Relaxed surfaces of SrWO4 (I41/a)

Miller indices refer to the conventional cell with roughly a = 5.4 Å, c = 11.9 Å. A slab's termination, or an adsorbate's site, needn't be the most stable one. Unless it was free, the lattice is the bulk crystal's, which may come from another functional.

A (001) slab (16 O, 4 Sr and 4 W atoms), relaxed in r2SCAN:
24
Lattice="5.4313 0 0 0 5.4313 0 0 0 26.3192" pbc="T T F"
O 1.547 0.508 7.778
O 3.884 2.208 7.778
Sr 0 4.073 8.735
W 2.716 1.358 8.788
O 3.594 0.069 9.71
O 1.837 2.646 9.71
O 0.816 0.08 10.677
O 4.615 2.636 10.677
W 0 1.358 11.634
Sr 2.716 4.073 11.677
O 4.174 0.592 12.638
O 1.257 2.124 12.638
O 4.174 3.307 13.681
O 1.257 4.84 13.681
Sr 2.716 1.358 14.642
W 0 4.073 14.685
O 0.816 2.796 15.643
O 4.615 5.351 15.643
O 3.594 2.785 16.609
O 1.837 5.362 16.609
W 2.716 4.073 17.531
Sr 0 1.358 17.584
O 1.547 3.223 18.541
O 3.884 4.923 18.541

A (001) slab with CO added as an adsorbate (1 C, 17 O, 4 Sr and 4 W atoms), relaxed in r2SCAN with the first 16 atoms held:
26
Lattice="5.4313 0 0 0 5.4313 0 0 0 26.3192" pbc="T T F"
O 1.547 0.508 6.528
O 3.884 2.208 6.528
W 2.716 1.358 7.538
Sr 0 4.073 7.485
O 3.594 0.069 8.46
O 1.837 2.646 8.46
O 0.816 0.08 9.427
O 4.615 2.636 9.427
W 0 1.358 10.384
Sr 2.716 4.073 10.427
O 4.174 0.592 11.388
O 1.257 2.124 11.388
O 4.174 3.307 12.431
O 1.257 4.84 12.431
Sr 2.716 1.358 13.392
W 0 4.073 13.435
O 0.828 2.808 14.399
O 4.627 5.358 14.393
O 3.605 2.8 15.329
O 1.863 5.378 15.393
Sr 0.003 1.376 16.345
W 2.746 4.074 16.284
O 1.6 3.212 17.312
O 3.935 4.893 17.299
C 4.415 2.401 18.953
O 4.145 2.807 19.965

A (001) slab with H2O added as an adsorbate (2 H, 17 O, 4 Sr and 4 W atoms), relaxed in r2SCAN with the first 16 atoms held:
27
Lattice="5.4313 0 0 0 5.4313 0 0 0 26.3192" pbc="T T F"
O 1.547 0.508 6.528
O 3.884 2.208 6.528
W 2.716 1.358 7.538
Sr 0 4.073 7.485
O 3.594 0.069 8.46
O 1.837 2.646 8.46
O 0.816 0.08 9.427
O 4.615 2.636 9.427
W 0 1.358 10.384
Sr 2.716 4.073 10.427
O 4.174 0.592 11.388
O 1.257 2.124 11.388
O 4.174 3.307 12.431
O 1.257 4.84 12.431
Sr 2.716 1.358 13.392
W 0 4.073 13.435
O 0.837 2.82 14.404
O 4.639 5.362 14.398
O 3.614 2.816 15.302
O 1.896 5.395 15.414
W 2.771 4.077 16.281
Sr 0.008 1.381 16.369
O 1.626 3.22 17.312
O 3.97 4.873 17.32
H 4.515 3.332 18.448
O 4.447 2.364 18.534
H 3.53 2.206 18.782

A (001) slab (16 O, 4 Sr and 4 W atoms), relaxed in HSE06+D4 with the first 16 atoms held:
24
Lattice="5.4313 0 0 0 5.4313 0 0 0 26.3192" pbc="T T F"
O 1.547 0.508 6.528
O 3.884 2.208 6.528
W 2.716 1.358 7.538
Sr 0 4.073 7.485
O 3.594 0.069 8.46
O 1.837 2.646 8.46
O 0.816 0.08 9.427
O 4.615 2.636 9.427
W 0 1.358 10.384
Sr 2.716 4.073 10.427
O 4.174 0.592 11.388
O 1.257 2.124 11.388
O 4.174 3.307 12.431
O 1.257 4.84 12.431
Sr 2.716 1.358 13.392
W 0 4.073 13.435
O 0.802 2.8 14.39
O 4.629 5.346 14.39
O 3.579 2.785 15.389
O 1.852 5.362 15.389
W 2.716 4.073 16.307
Sr 0 1.358 16.359
O 1.543 3.229 17.305
O 3.888 4.918 17.305

A (001) slab with CO added as an adsorbate (1 C, 17 O, 4 Sr and 4 W atoms), relaxed in HSE06+D4 with the first 16 atoms held:
26
Lattice="5.4313 0 0 0 5.4313 0 0 0 26.3192" pbc="T T F"
O 1.547 0.508 6.528
O 3.884 2.208 6.528
W 2.716 1.358 7.538
Sr 0 4.073 7.485
O 3.594 0.069 8.46
O 1.837 2.646 8.46
O 0.816 0.08 9.427
O 4.615 2.636 9.427
W 0 1.358 10.384
Sr 2.716 4.073 10.427
O 4.174 0.592 11.388
O 1.257 2.124 11.388
O 4.174 3.307 12.431
O 1.257 4.84 12.431
Sr 2.716 1.358 13.392
W 0 4.073 13.435
O 0.812 2.81 14.396
O 4.634 5.349 14.391
O 3.586 2.79 15.356
O 1.868 5.374 15.409
W 2.737 4.07 16.298
Sr 0 1.369 16.362
O 1.588 3.219 17.316
O 3.925 4.884 17.303
C 4.416 2.332 19.033
O 4.123 2.712 20.044

A (001) slab with H2O added as an adsorbate (2 H, 17 O, 4 Sr and 4 W atoms), relaxed in HSE06+D4 with the first 16 atoms held:
27
Lattice="5.4313 0 0 0 5.4313 0 0 0 26.3192" pbc="T T F"
O 1.547 0.508 6.528
O 3.884 2.208 6.528
W 2.716 1.358 7.538
Sr 0 4.073 7.485
O 3.594 0.069 8.46
O 1.837 2.646 8.46
O 0.816 0.08 9.427
O 4.615 2.636 9.427
W 0 1.358 10.384
Sr 2.716 4.073 10.427
O 4.174 0.592 11.388
O 1.257 2.124 11.388
O 4.174 3.307 12.431
O 1.257 4.84 12.431
Sr 2.716 1.358 13.392
W 0 4.073 13.435
O 0.824 2.823 14.399
O 4.645 5.351 14.398
O 3.599 2.809 15.317
O 1.9 5.392 15.423
W 2.764 4.073 16.281
Sr 0.007 1.373 16.399
O 1.62 3.225 17.304
O 3.957 4.858 17.322
H 4.468 3.346 18.475
O 4.44 2.38 18.57
H 3.539 2.184 18.84
